Relaxed point defects in Cd2SnGeN4 (I-4)

Each is one defect in a periodic cell, named by the atoms that it adds and removes. Nearby atoms may have rearranged, and its site needn't be the most stable one. Unless it was free, the lattice is the bulk crystal's, which may come from another functional.

One interstitial Cd atom (Cd17Ge8N32Sn8, charge +2), relaxed in r2SCAN:
65
Lattice="-9.993 0 0 0 -9.993 0 -4.9965 -4.9965 9.1622" pbc="T T T"
Cd -5.017 -9.976 0.014
Cd -0.017 -9.972 0.026
Cd -5.014 -4.978 0
Sn -7.47 -7.478 0.068
Sn -2.557 -2.475 0.062
N -8.5 -8.815 1.238
N -3.51 -8.828 1.203
N -3.55 -3.831 1.247
N -6.522 -1.133 1.205
N -1.526 -1.143 1.236
N -1.652 -6.272 1.343
N -6.473 -6.126 1.253
Cd -10.013 -4.983 1.329
N -8.379 -3.697 1.332
Ge -7.484 -9.973 2.309
Ge -2.542 -9.981 2.306
Cd -4.988 -7.512 2.287
Cd -5.038 -2.448 2.283
Cd -10.026 -7.654 2.375
Ge -2.644 -5.023 2.358
Ge -7.384 -4.937 2.359
Cd -9.989 -2.306 2.365
N -8.707 -5.923 3.306
N -11.315 -4.033 3.303
N -3.693 -10.986 3.382
N -8.625 -10.936 3.439
N -11.399 -9.015 3.438
N -6.336 -8.964 3.386
N -3.732 -6.035 3.441
N -6.301 -3.916 3.441
Cd -7.532 -7.46 4.541
Cd -2.49 -2.495 4.531
Sn -10.012 -9.976 4.6
Sn -5.012 -9.976 4.576
Sn -10.011 -4.978 4.624
Sn -5.013 -4.974 4.602
Cd -7.497 -12.45 4.656
Cd -12.526 -7.497 4.652
N -10.974 -11.363 5.76
N -9.05 -8.586 5.755
N -11.021 -6.304 5.812
N -6.073 -6.263 5.757
N -9.002 -3.653 5.812
N -3.95 -3.685 5.757
N -5.96 -11.282 5.889
N -4.065 -8.669 5.889
Ge -4.967 -12.595 6.841
Cd -12.341 -9.99 6.816
Cd -7.683 -9.963 6.81
Ge -5.057 -7.351 6.836
Ge -10.008 -12.5 6.892
Ge -10.012 -7.453 6.89
Cd -12.476 -4.955 6.904
Cd -7.546 -4.998 6.905
N -6.312 -8.341 7.849
N -6.161 -13.505 7.946
N -13.721 -11.6 7.868
Cd -5.017 -9.968 7.891
N -13.859 -6.44 7.945
N -11.165 -13.465 7.992
N -8.847 -11.483 7.957
N -11.173 -8.465 7.958
N -8.858 -6.48 7.987
Sn -7.516 -12.515 9.133
Sn -12.506 -7.436 9.13

One interstitial Ge atom (Cd16Ge9N32Sn8, charge +4), loosely relaxed in r2SCAN:
65
Lattice="-9.993 0 0 0 -9.993 0 -4.9965 -4.9965 9.1622" pbc="T T T"
Sn -2.452 -7.52 0.017
Sn -7.509 -2.489 0.013
Cd -9.976 -10.002 0.054
N -3.448 -8.878 1.187
N -8.418 -8.779 1.205
N -1.443 -6.19 1.219
N -3.581 -3.935 1.247
N -8.518 -3.821 1.215
N -1.545 -1.232 1.203
N -6.511 -1.133 1.182
N -6.385 -6.075 1.255
Ge -4.986 -4.998 1.96
Ge -7.502 -9.992 2.294
Ge -2.455 -10.015 2.297
Cd -4.966 -7.834 2.341
Cd -9.948 -7.536 2.276
Ge -7.635 -4.996 2.3
Ge -2.329 -5.016 2.299
Cd -10.007 -2.476 2.272
Cd -4.979 -2.167 2.325
N -3.831 -5.884 3.197
N -6.138 -4.116 3.205
N -8.659 -11.011 3.345
N -11.29 -8.996 3.348
N -8.655 -6.027 3.393
N -11.304 -3.981 3.393
N -3.596 -10.943 3.456
N -6.363 -9.059 3.451
Cd -12.456 -12.485 4.624
Cd -7.475 -12.437 4.583
Sn -9.973 -10.005 4.573
Cd -12.467 -7.579 4.598
Cd -7.499 -7.518 4.618
Sn -9.978 -5.004 4.579
Sn -4.982 -10.003 4.654
Sn -4.98 -5.006 4.803
N -11.035 -6.314 5.728
N -8.916 -3.694 5.726
N -5.942 -11.4 5.798
N -10.944 -11.324 5.82
N -9.005 -8.682 5.821
N -4.024 -8.61 5.798
N -6.036 -6.356 5.851
N -3.926 -3.659 5.855
Ge -9.932 -12.555 6.806
Cd -12.551 -10.002 6.8
Cd -7.404 -10.008 6.802
Ge -10.019 -7.451 6.803
Ge -4.95 -12.511 6.938
Ge -5.009 -7.496 6.937
Cd -12.46 -5.032 6.931
Cd -7.492 -4.976 6.928
N -11.096 -13.503 7.918
N -8.719 -11.586 7.872
N -11.241 -8.417 7.864
N -8.861 -6.497 7.915
N -6.115 -13.513 7.991
N -13.765 -11.481 7.98
N -6.19 -8.522 7.979
N -13.84 -6.489 7.987
Cd -9.976 -9.999 8.379
Sn -12.403 -12.505 9.12
Cd -4.981 -10.002 9.136
Sn -7.548 -7.495 9.113
Cd -9.975 -5.001 9.121

One interstitial Ge atom (Cd16Ge9N32Sn8, charge +2), relaxed in r2SCAN:
65
Lattice="-9.993 0 0 0 -9.993 0 -4.9965 -4.9965 9.1622" pbc="T T T"
Cd -9.99 -9.995 0.049
Sn -2.469 -7.496 0.031
Sn -7.514 -2.498 0.029
N -3.467 -8.859 1.199
N -8.459 -8.806 1.212
N -1.455 -6.172 1.238
N -8.528 -3.823 1.239
N -1.531 -1.194 1.213
N -6.52 -1.136 1.2
N -6.463 -6.151 1.303
N -3.521 -3.85 1.281
Ge -4.996 -4.992 1.914
Ge -7.525 -9.997 2.304
Ge -2.463 -9.994 2.303
Cd -5.027 -7.804 2.307
Cd -9.964 -7.532 2.292
Ge -7.662 -5.027 2.316
Ge -2.325 -4.971 2.314
Cd -10.018 -2.464 2.289
Cd -4.958 -2.19 2.302
N -3.828 -5.844 3.204
N -6.165 -4.139 3.212
N -8.668 -11.012 3.372
N -11.309 -8.983 3.371
N -8.687 -6.037 3.428
N -11.294 -3.96 3.428
N -3.605 -10.933 3.455
N -6.383 -9.059 3.453
Cd -12.479 -12.477 4.637
Sn -9.987 -9.996 4.587
Sn -4.995 -9.995 4.647
Cd -7.502 -7.515 4.634
Cd -2.515 -7.527 4.57
Sn -9.985 -4.992 4.615
Cd -7.459 -2.484 4.55
Sn -4.992 -4.999 4.8
N -11.05 -6.31 5.746
N -5.964 -11.388 5.789
N -10.963 -11.314 5.831
N -9.018 -8.677 5.834
N -4.027 -8.606 5.793
N -8.921 -3.675 5.751
N -6.042 -6.35 5.866
N -3.945 -3.65 5.871
Ge -9.95 -12.539 6.82
Cd -12.56 -9.991 6.814
Cd -7.422 -10.003 6.812
Ge -10.031 -7.446 6.815
Ge -4.978 -12.495 6.934
Ge -5.01 -7.497 6.935
Cd -12.478 -5.029 6.942
Cd -7.5 -4.966 6.939
N -11.113 -13.496 7.928
N -8.736 -11.569 7.879
N -11.25 -8.418 7.867
N -8.861 -6.496 7.924
N -6.135 -13.493 8
N -13.79 -11.48 7.974
N -6.184 -8.522 7.976
N -13.845 -6.498 8
Cd -9.984 -9.984 8.477
Sn -12.446 -12.511 9.135
Cd -14.98 -9.999 9.15
Sn -7.526 -7.478 9.127
Cd -9.986 -5 9.127

One interstitial Sn atom (Cd16Ge8N32Sn9, charge +4), loosely relaxed in r2SCAN:
65
Lattice="-9.993 0 0 0 -9.993 0 -4.9965 -4.9965 9.1622" pbc="T T T"
Cd -9.991 -9.996 0.054
Sn -2.436 -7.511 0.081
Sn -7.547 -2.481 0.073
N -3.463 -8.861 1.231
N -8.46 -8.809 1.213
N -8.548 -3.843 1.247
N -1.531 -1.19 1.212
N -6.52 -1.133 1.226
N -6.571 -6.241 1.324
N -1.428 -6.154 1.255
N -3.415 -3.766 1.315
Sn -4.994 -5 1.628
Ge -7.533 -9.992 2.321
Ge -2.453 -10.004 2.324
Cd -9.951 -7.539 2.303
Cd -10.027 -2.462 2.294
Cd -5.031 -7.847 2.354
Ge -7.694 -5.038 2.352
Ge -2.292 -4.962 2.352
Cd -4.959 -2.155 2.356
N -3.783 -5.889 3.184
N -6.203 -4.106 3.183
N -8.683 -11.011 3.376
N -11.297 -8.986 3.382
N -3.586 -10.931 3.491
N -6.406 -9.061 3.49
N -8.702 -6.052 3.467
N -11.282 -3.939 3.466
Cd -2.519 -7.51 4.528
Cd -7.463 -2.487 4.527
Sn -9.987 -9.998 4.596
Sn -9.988 -4.992 4.638
Cd -12.461 -12.459 4.691
Sn -4.994 -9.994 4.657
Cd -7.522 -7.529 4.686
Sn -4.993 -5 4.705
N -11.07 -6.306 5.747
N -5.96 -11.409 5.775
N -4.027 -8.582 5.773
N -6.022 -6.327 5.831
N -8.904 -3.683 5.751
N -3.966 -3.674 5.834
N -10.931 -11.29 5.912
N -9.045 -8.706 5.915
Ge -9.931 -12.594 6.843
Cd -12.632 -9.964 6.819
Cd -7.346 -10.029 6.825
Ge -10.043 -7.393 6.836
Ge -4.981 -12.523 6.917
Ge -5 -7.47 6.916
Cd -12.508 -5.034 6.927
Cd -7.466 -4.959 6.928
N -11.12 -13.528 7.931
N -8.717 -11.61 7.923
N -11.272 -8.373 7.903
N -8.857 -6.459 7.926
N -6.133 -13.493 8.011
N -13.804 -11.492 7.955
Cd -9.99 -9.988 8.024
N -6.173 -8.496 7.958
N -13.845 -6.491 8.006
Sn -12.472 -12.541 9.102
Cd -4.991 -9.995 9.134
Sn -7.507 -7.45 9.099
Cd -9.985 -4.998 9.158

One interstitial Sn atom (Cd16Ge8N32Sn9, charge +2), loosely relaxed in r2SCAN:
65
Lattice="-9.993 0 0 0 -9.993 0 -4.9965 -4.9965 9.1622" pbc="T T T"
Cd -5.02 -9.975 0.02
Sn -2.551 -2.49 0.047
Sn -7.472 -7.463 0.056
N -8.485 -8.826 1.216
N -3.513 -8.833 1.197
N -3.568 -3.832 1.244
N -6.521 -1.134 1.204
N -1.54 -1.134 1.215
N -6.454 -6.123 1.25
N -1.679 -6.309 1.388
N -8.36 -3.665 1.359
Sn -10.016 -4.984 1.558
Ge -7.466 -9.963 2.306
Ge -2.563 -9.991 2.302
Cd -10.064 -7.786 2.331
Cd -4.982 -7.521 2.286
Ge -2.728 -5.055 2.348
Ge -7.307 -4.906 2.348
Cd -5.047 -2.439 2.281
Cd -9.945 -2.176 2.312
N -8.787 -5.845 3.185
N -11.244 -4.108 3.191
N -3.701 -10.999 3.383
N -6.327 -8.956 3.385
N -8.601 -10.903 3.463
N -11.424 -9.053 3.46
N -3.754 -6.047 3.476
N -6.285 -3.907 3.474
Cd -7.539 -7.464 4.527
Cd -2.466 -2.501 4.496
Sn -10.014 -9.978 4.626
Sn -5.012 -9.978 4.589
Sn -5.009 -4.965 4.64
Cd -7.498 -12.442 4.663
Cd -12.526 -7.507 4.657
Sn -10.01 -4.978 4.683
N -9.05 -8.568 5.746
N -6.092 -6.267 5.746
N -10.978 -11.383 5.752
N -11.036 -6.306 5.824
N -8.987 -3.652 5.828
N -3.919 -3.665 5.75
N -5.966 -11.278 5.884
N -4.065 -8.67 5.883
Ge -4.954 -12.566 6.826
Cd -12.373 -9.995 6.799
Cd -7.656 -9.958 6.796
Ge -5.07 -7.372 6.816
Ge -10.009 -12.497 6.9
Ge -10.014 -7.456 6.897
Cd -7.537 -5.01 6.929
Cd -12.483 -4.942 6.925
N -13.705 -11.589 7.844
N -6.332 -8.345 7.813
N -6.146 -13.494 7.929
N -8.835 -11.478 7.942
N -11.183 -8.478 7.942
N -13.869 -6.454 7.925
N -11.157 -13.461 7.999
N -8.87 -6.486 7.998
Cd -5.019 -9.962 8.065
Cd -5.011 -14.971 9.147
Sn -7.519 -12.527 9.119
Cd -10.009 -9.977 9.129
Sn -12.5 -7.427 9.113

One interstitial Sn atom (Cd16Ge8N32Sn9, charge +3, atomic moments summing to 0.7 μB), relaxed in r2SCAN:
65
Lattice="-9.993 0 0 0 -9.993 0 -4.9965 -4.9965 9.1622" pbc="T T T"
Cd -9.992 -9.996 0.042
Sn -2.447 -7.493 0.073
Sn -7.535 -2.498 0.066
N -3.465 -8.852 1.23
N -8.477 -8.833 1.211
N -1.515 -1.168 1.213
N -6.518 -1.143 1.226
N -1.433 -6.147 1.26
N -8.545 -3.848 1.254
N -6.624 -6.3 1.375
N -3.366 -3.708 1.364
Sn -4.993 -5.004 1.582
Ge -7.536 -10.002 2.317
Ge -2.451 -9.993 2.32
Cd -5.039 -7.822 2.349
Cd -9.955 -7.539 2.301
Cd -10.024 -2.46 2.293
Cd -4.949 -2.18 2.345
Ge -7.695 -5.059 2.358
Ge -2.29 -4.942 2.36
N -3.775 -5.876 3.191
N -6.21 -4.119 3.189
N -8.679 -11.014 3.387
N -11.3 -8.981 3.391
N -3.585 -10.926 3.481
N -6.405 -9.067 3.48
N -8.715 -6.06 3.479
N -11.267 -3.932 3.48
Cd -2.521 -7.494 4.532
Cd -7.454 -2.503 4.52
Sn -9.987 -9.997 4.601
Sn -4.995 -9.995 4.646
Sn -9.986 -4.99 4.645
Cd -12.468 -12.461 4.682
Cd -7.514 -7.528 4.677
Sn -4.993 -5 4.695
N -5.959 -11.406 5.768
N -4.03 -8.585 5.766
N -11.068 -6.296 5.753
N -6.018 -6.327 5.833
N -8.899 -3.687 5.756
N -3.97 -3.675 5.836
N -10.936 -11.296 5.904
N -9.041 -8.697 5.904
Ge -9.93 -12.593 6.84
Cd -12.631 -9.972 6.814
Cd -7.349 -10.022 6.819
Ge -10.044 -7.392 6.833
Ge -4.986 -12.521 6.914
Ge -4.999 -7.472 6.913
Cd -12.511 -5.033 6.934
Cd -7.465 -4.961 6.934
N -11.122 -13.522 7.936
N -8.697 -11.613 7.879
N -11.294 -8.366 7.858
N -8.852 -6.466 7.932
N -6.137 -13.487 8.012
N -13.808 -11.496 7.954
N -6.169 -8.496 7.957
N -13.844 -6.499 8.009
Cd -9.992 -9.987 8.051
Sn -12.485 -12.544 9.12
Cd -4.99 -9.995 9.139
Sn -7.496 -7.449 9.118
Cd -9.985 -4.998 9.16

N in place of one Cd atom (Cd15Ge8N33Sn8, charge +1), loosely relaxed in r2SCAN:
64
Lattice="-9.993 0 0 0 -9.993 0 -4.9965 -4.9965 9.1622" pbc="T T T"
Cd -9.936 -9.95 0.023
Sn -7.516 -7.47 0.072
N -3.642 -8.872 1.084
N -8.419 -8.89 1.163
N -6.474 -6.118 1.221
N -3.362 -3.983 1.184
N -8.481 -3.806 1.234
N -6.419 -1.228 1.225
N -1.482 -1.178 1.16
N -1.622 -6.74 1.705
Ge -2.584 -10.006 2.073
Ge -7.441 -9.998 2.236
Cd -5.007 -7.477 2.286
Ge -7.458 -4.961 2.324
Cd -9.989 -2.497 2.302
Cd -4.89 -2.52 2.27
Ge -2.502 -5.035 2.442
N -11.195 -7.429 2.76
N -11.273 -8.74 2.911
N -8.671 -10.945 3.316
N -6.286 -9.016 3.345
N -6.261 -3.92 3.349
N -3.539 -10.93 3.359
N -8.565 -5.937 3.391
N -11.283 -4.036 3.391
N -3.708 -6.003 3.455
Cd -7.51 -12.471 4.548
Sn -4.96 -9.998 4.548
Sn -9.944 -9.856 4.475
Cd -7.487 -7.488 4.455
Cd -12.435 -12.491 4.584
Sn -9.923 -5.053 4.566
Sn -5.046 -4.963 4.632
Cd -12.569 -7.327 4.859
N -5.967 -11.327 5.749
N -10.94 -11.227 5.687
N -3.979 -8.691 5.807
N -8.973 -8.609 5.755
N -6.001 -6.359 5.806
N -8.989 -3.641 5.782
N -3.972 -3.635 5.786
N -10.952 -6.277 5.878
Ge -9.965 -12.427 6.817
Cd -7.465 -9.981 6.791
Cd -7.523 -5.04 6.837
Ge -4.989 -12.479 6.855
Cd -12.45 -10.029 6.867
Ge -9.972 -7.507 6.892
Ge -4.982 -7.502 6.883
Cd -12.486 -4.914 6.925
N -6.148 -13.52 7.906
N -11.167 -13.352 7.907
N -8.77 -11.446 7.924
N -11.141 -8.518 7.949
N -13.796 -6.502 7.937
N -13.838 -11.492 7.968
N -6.126 -8.551 7.957
N -8.805 -6.538 7.984
Cd -10.117 -5.01 9.019
Sn -7.534 -12.611 9.077
Cd -14.851 -9.953 9.122
Cd -9.982 -10.008 9.16
Sn -7.457 -7.551 9.151
Sn -12.464 -7.496 9.16

N in place of one Cd atom (Cd15Ge8N33Sn8, charge +3), loosely relaxed in r2SCAN:
64
Lattice="-9.993 0 0 0 -9.993 0 -4.9965 -4.9965 9.1622" pbc="T T T"
Cd -9.917 -9.967 0.001
Sn -7.552 -7.485 0.079
N -3.561 -8.803 1.146
N -8.483 -8.864 1.208
N -6.509 -6.118 1.209
N -3.447 -3.877 1.176
N -8.48 -3.78 1.236
N -6.443 -1.181 1.207
N -1.489 -1.143 1.184
N -1.147 -6.928 1.641
Ge -2.678 -10.101 2.095
Ge -7.451 -9.968 2.236
Cd -5.033 -7.436 2.265
Ge -7.495 -4.972 2.316
Cd -9.965 -2.458 2.279
Cd -5.017 -2.484 2.297
N -11.033 -7.802 2.405
Ge -2.668 -4.736 2.558
N -11.228 -8.746 3.131
N -8.622 -10.976 3.332
N -6.291 -8.98 3.327
N -8.657 -5.952 3.337
N -3.613 -10.949 3.391
N -3.649 -6 3.418
N -11.281 -3.951 3.394
N -6.276 -3.975 3.358
Cd -7.525 -7.466 4.408
Cd -12.455 -12.42 4.646
Sn -9.767 -9.986 4.646
Sn -5.009 -9.961 4.568
Sn -9.937 -5.021 4.568
Sn -5.046 -4.99 4.637
Cd -7.481 -2.523 4.57
Cd -12.573 -7.356 4.854
N -10.952 -11.231 5.748
N -5.984 -11.322 5.756
N -3.989 -8.692 5.819
N -8.916 -8.592 5.815
N -6 -6.393 5.773
N -10.955 -6.295 5.83
N -9 -3.64 5.798
N -3.967 -3.642 5.762
Ge -10.006 -12.458 6.836
Ge -4.976 -12.474 6.827
Cd -7.524 -5.097 6.762
Cd -12.463 -10.002 6.895
Cd -7.407 -9.966 6.867
Ge -9.976 -7.487 6.899
Ge -4.983 -7.496 6.888
Cd -12.481 -4.927 6.907
N -6.125 -13.568 7.847
N -11.185 -13.378 7.937
N -8.805 -11.43 7.912
N -11.141 -8.495 7.948
N -13.795 -6.489 7.923
N -13.844 -11.499 7.955
N -6.119 -8.514 7.999
N -8.822 -6.487 7.985
Sn -7.597 -12.715 8.888
Cd -10.119 -4.989 9.041
Cd -14.811 -9.928 9.098
Sn -7.469 -7.496 9.14
Cd -10.023 -10 9.161
Sn -12.468 -7.475 9.152

N in place of one Cd atom (Cd15Ge8N33Sn8, charge -1), loosely relaxed in r2SCAN:
64
Lattice="-9.993 0 0 0 -9.993 0 -4.9965 -4.9965 9.1622" pbc="T T T"
Cd -9.992 -9.955 0.066
Sn -7.531 -7.514 0.059
N -3.476 -3.887 1.135
N -8.445 -8.907 1.172
N -3.467 -8.822 1.167
N -6.481 -6.144 1.197
N -8.497 -3.835 1.192
N -6.467 -1.209 1.171
N -1.512 -1.19 1.203
N -1.483 -6.236 1.634
Ge -7.472 -10.018 2.243
Cd -4.976 -7.495 2.249
Cd -4.987 -2.509 2.235
Ge -2.519 -10.018 2.284
Ge -7.449 -4.962 2.29
Cd -9.978 -2.487 2.284
N -10.7 -6.807 2.398
Ge -2.61 -4.847 2.441
N -3.716 -11.038 3.323
N -6.3 -9.013 3.323
N -6.267 -3.939 3.339
N -8.634 -11 3.355
N -11.454 -9.08 3.429
N -3.709 -5.971 3.414
N -8.51 -5.881 3.432
N -11.346 -3.919 3.414
Cd -7.551 -7.532 4.444
Sn -9.996 -9.952 4.499
Sn -10.01 -5.083 4.493
Cd -12.499 -12.416 4.629
Sn -5.003 -10.013 4.56
Cd -12.457 -7.498 4.55
Sn -5.054 -4.992 4.621
Cd -7.529 -2.533 4.584
N -10.954 -11.299 5.778
N -6.001 -11.346 5.779
N -8.994 -8.663 5.765
N -4.004 -8.68 5.778
N -6.034 -6.381 5.774
N -11.004 -6.325 5.81
N -9.047 -3.704 5.757
N -3.988 -3.669 5.786
Ge -10.004 -12.513 6.84
Cd -12.478 -10.013 6.826
Cd -7.516 -10.01 6.828
Ge -9.998 -7.512 6.85
Ge -5.002 -7.513 6.85
Cd -7.557 -5.042 6.802
Ge -5.002 -12.516 6.854
Cd -12.492 -4.989 6.889
N -6.164 -13.572 7.873
N -11.18 -13.458 7.949
N -8.814 -11.52 7.916
N -11.167 -8.512 7.927
N -6.165 -8.532 7.947
N -13.854 -6.502 7.936
N -13.838 -11.519 7.952
N -8.844 -6.522 7.952
Cd -10.004 -14.966 9.128
Sn -7.431 -12.508 9.095
Cd -14.923 -9.988 9.085
Cd -10.002 -10.035 9.096
Sn -12.5 -7.495 9.124
Sn -7.485 -7.499 9.136

N in place of one Cd atom (Cd15Ge8N33Sn8, charge +2, atomic moments summing to 0.7 μB), loosely relaxed in r2SCAN:
64
Lattice="-9.993 0 0 0 -9.993 0 -4.9965 -4.9965 9.1622" pbc="T T T"
Cd -9.939 -9.939 0.036
Sn -7.508 -7.48 0.032
N -3.645 -8.87 1.085
N -8.409 -8.869 1.171
N -6.473 -6.136 1.199
N -3.373 -3.972 1.193
N -8.501 -3.817 1.217
N -6.436 -1.237 1.235
N -1.482 -1.169 1.163
N -1.607 -6.725 1.698
Ge -2.586 -10.001 2.076
Ge -7.444 -9.996 2.245
Ge -7.42 -4.936 2.244
Cd -5.003 -7.483 2.283
Cd -9.987 -2.483 2.294
Cd -4.894 -2.517 2.266
Ge -2.502 -5.033 2.432
N -11.163 -7.414 2.748
N -11.266 -8.723 2.913
N -8.676 -10.94 3.315
N -6.282 -9.017 3.345
N -3.545 -10.931 3.356
N -3.707 -6.004 3.444
N -11.271 -4.037 3.373
N -6.299 -3.945 3.361
N -8.455 -5.864 3.506
Sn -9.947 -9.86 4.481
Cd -7.437 -7.539 4.53
Cd -12.441 -12.485 4.577
Cd -7.517 -12.45 4.553
Sn -4.956 -10.001 4.552
Sn -9.988 -5.02 4.621
Sn -5.04 -4.971 4.626
Cd -12.585 -7.342 4.846
N -5.972 -11.328 5.745
N -10.938 -11.239 5.684
N -3.985 -8.694 5.815
N -8.978 -8.611 5.757
N -5.999 -6.353 5.81
N -8.978 -3.648 5.779
N -3.977 -3.636 5.769
N -10.972 -6.298 5.878
Ge -4.994 -12.483 6.845
Ge -9.967 -12.432 6.817
Cd -7.472 -9.991 6.801
Cd -12.443 -10.03 6.858
Ge -9.972 -7.511 6.898
Ge -4.986 -7.506 6.89
Cd -7.513 -5.036 6.865
Cd -12.511 -4.925 6.924
N -6.143 -13.518 7.909
N -11.164 -13.38 7.891
N -13.833 -11.499 7.949
N -8.773 -11.459 7.922
N -13.811 -6.498 7.946
N -11.145 -8.52 7.95
N -6.14 -8.546 7.955
N -8.808 -6.536 7.982
Cd -10.117 -5.021 9.031
Sn -7.533 -12.614 9.081
Cd -14.863 -9.961 9.076
Cd -9.97 -10.008 9.143
Sn -12.473 -7.496 9.149
Sn -7.461 -7.543 9.155

N in place of one Cd atom (Cd15Ge8N33Sn8, charge +4, atomic moments summing to 0.7 μB), loosely relaxed in r2SCAN:
64
Lattice="-9.993 0 0 0 -9.993 0 -4.9965 -4.9965 9.1622" pbc="T T T"
Sn -7.522 -7.461 0.035
N -8.429 -8.897 1.157
N -3.56 -8.795 1.151
N -6.495 -6.124 1.198
N -3.458 -3.869 1.174
N -8.491 -3.793 1.227
N -6.467 -1.175 1.214
N -1.493 -1.14 1.185
N -1.134 -6.917 1.655
Ge -2.683 -10.097 2.093
Ge -7.439 -9.981 2.283
Cd -5.028 -7.441 2.269
Ge -7.468 -4.959 2.272
Cd -9.967 -2.456 2.272
Cd -5.013 -2.481 2.296
N -11.035 -7.791 2.422
Ge -2.674 -4.741 2.543
N -11.228 -8.747 3.135
N -8.641 -10.967 3.336
N -6.286 -8.978 3.343
N -3.621 -10.95 3.385
N -3.656 -5.997 3.41
N -8.561 -5.926 3.417
N -11.273 -3.964 3.365
N -6.296 -3.975 3.358
Cd -7.482 -7.496 4.492
Cd -12.457 -12.427 4.628
Sn -5 -9.964 4.581
Sn -9.968 -5.016 4.575
Sn -5.044 -4.985 4.63
Cd -7.489 -2.512 4.578
Sn -9.783 -9.987 4.66
Cd -12.59 -7.357 4.845
N -10.964 -11.244 5.746
N -5.986 -11.325 5.757
N -3.992 -8.686 5.827
N -8.928 -8.596 5.825
N -5.991 -6.374 5.788
N -10.964 -6.307 5.818
N -9.003 -3.652 5.784
N -3.966 -3.64 5.753
Ge -10.01 -12.465 6.826
Ge -4.975 -12.477 6.823
Cd -7.524 -5.087 6.772
Cd -12.462 -9.993 6.886
Cd -7.41 -9.972 6.871
Ge -9.981 -7.481 6.902
Ge -4.984 -7.493 6.897
Cd -12.489 -4.937 6.894
N -6.121 -13.561 7.856
N -11.18 -13.402 7.927
N -13.846 -11.496 7.949
N -8.81 -11.441 7.899
N -13.802 -6.48 7.935
N -11.147 -8.489 7.95
N -6.129 -8.509 7.995
N -8.828 -6.478 7.982
Sn -7.598 -12.711 8.892
Cd -10.008 -9.996 9.138
Cd -14.837 -9.935 9.082
Sn -7.476 -7.491 9.136
Cd -10.112 -4.995 9.052
Cd -14.942 -14.972 9.156
Sn -12.479 -7.48 9.151

N in place of one Ge atom (Cd16Ge7N33Sn8, charge -1), loosely relaxed in r2SCAN:
64
Lattice="-9.993 0 0 0 -9.993 0 -4.9965 -4.9965 9.1622" pbc="T T T"
Cd -0.034 -10.005 0.029
Sn -7.508 -7.46 0.002
Sn -2.502 -7.488 0.003
N -1.614 -1.2 1.143
N -8.499 -8.816 1.203
N -3.513 -8.825 1.202
N -1.497 -6.166 1.224
N -6.475 -6.111 1.181
N -3.525 -3.868 1.25
N -8.464 -3.825 1.159
N -6.479 -1.148 1.22
Cd -10.054 -2.55 2.234
Ge -7.505 -9.994 2.287
Ge -2.531 -10.003 2.288
Cd -9.995 -7.503 2.303
Cd -4.998 -7.469 2.291
Ge -7.494 -4.977 2.287
Ge -2.496 -5.033 2.329
Cd -5.01 -2.49 2.321
N -8.706 -11.051 3.275
N -6.316 -8.991 3.344
N -3.663 -10.998 3.398
N -11.335 -9.02 3.366
N -8.659 -5.987 3.374
N -6.326 -4.009 3.388
N -3.622 -6.042 3.451
N -11.312 -4.084 3.453
Sn -9.939 -9.992 4.57
Sn -5.009 -9.982 4.586
Cd -7.516 -7.514 4.6
Sn -4.993 -5.006 4.606
Cd -12.474 -2.51 4.598
Cd -7.523 -2.484 4.553
Cd -12.415 -7.536 4.681
Sn -9.953 -5.072 4.689
N -8.914 -8.713 5.727
N -5.989 -11.352 5.77
N -10.989 -11.308 5.799
N -4.016 -8.651 5.83
N -6.023 -6.319 5.818
N -8.996 -3.656 5.823
N -3.987 -3.676 5.812
N -10.83 -6.513 6.098
Cd -7.524 -10.01 6.809
Cd -12.446 -9.944 6.842
Ge -10.006 -12.475 6.886
Ge -4.995 -12.49 6.87
Ge -5.034 -7.487 6.898
Cd -12.5 -5.003 6.917
Cd -7.527 -5.01 6.876
N -10.124 -7.29 7.057
N -10.928 -8.22 7.77
N -9.121 -6.601 7.795
N -13.826 -11.457 7.936
N -11.182 -13.47 7.952
N -6.17 -13.49 7.954
N -8.843 -11.489 7.972
N -6.223 -8.482 7.954
N -13.852 -6.492 7.97
Cd -10.004 -9.92 9.074
Sn -12.439 -7.455 9.125
Sn -7.642 -7.541 9.098
Cd -10.016 -14.959 9.159
Cd -5.019 -9.974 9.151

N in place of one Ge atom (Cd16Ge7N33Sn8, charge -3), loosely relaxed in r2SCAN:
64
Lattice="-9.993 0 0 0 -9.993 0 -4.9965 -4.9965 9.1622" pbc="T T T"
Sn -7.515 -7.481 0.02
Sn -2.513 -7.511 0.016
Cd -9.972 -4.945 0.03
Sn -2.485 -2.383 0.014
Cd -9.984 -0.014 0.014
Cd -4.969 -5.033 0.07
N -8.537 -8.778 1.246
N -6.509 -6.141 1.221
N -1.507 -6.144 1.187
N -8.416 -3.805 1.165
N -3.494 -3.793 1.168
N -3.519 -8.768 1.289
N -6.504 -1.075 1.275
N -1.443 -1.139 1.324
Cd -9.906 -2.503 2.234
Ge -2.511 -9.966 2.315
Ge -7.528 -9.931 2.33
Ge -7.505 -4.973 2.309
Ge -2.504 -4.966 2.254
Cd -5.014 -2.469 2.254
Cd -10.031 -7.459 2.351
Cd -5.052 -7.496 2.354
N -3.696 -5.955 3.316
N -11.307 -3.942 3.257
N -8.658 -10.977 3.393
N -3.704 -10.955 3.385
N -11.35 -8.983 3.415
N -8.678 -5.957 3.394
N -6.326 -3.981 3.38
N -6.446 -8.903 3.484
Cd -2.561 -2.571 4.485
Cd -7.498 -12.488 4.586
Sn -10.079 -10.098 4.569
Sn -5.051 -9.949 4.579
Cd -12.49 -7.443 4.613
Sn -10.075 -4.976 4.597
Sn -4.993 -4.992 4.583
Cd -7.653 -7.421 4.779
N -11.057 -11.462 5.733
N -11.116 -6.23 5.724
N -6.008 -11.308 5.802
N -4.004 -8.663 5.803
N -5.962 -6.334 5.796
N -8.999 -3.642 5.773
N -4.025 -3.649 5.807
N -9.189 -8.73 5.902
Cd -12.585 -10.136 6.742
Ge -10.012 -12.521 6.869
Ge -5.015 -12.485 6.883
N -9.939 -8.201 6.867
Ge -4.974 -7.487 6.901
Cd -12.473 -5.001 6.874
Cd -7.497 -4.972 6.872
Cd -7.455 -10.002 6.957
N -10.898 -8.802 7.44
N -8.841 -11.493 7.939
N -11.173 -13.458 7.992
N -6.152 -13.471 7.977
N -13.854 -11.487 7.974
N -6.167 -8.47 7.97
N -13.794 -6.529 8.003
N -8.687 -6.286 8.066
Sn -12.276 -7.495 9.081
Cd -9.991 -4.996 9.147
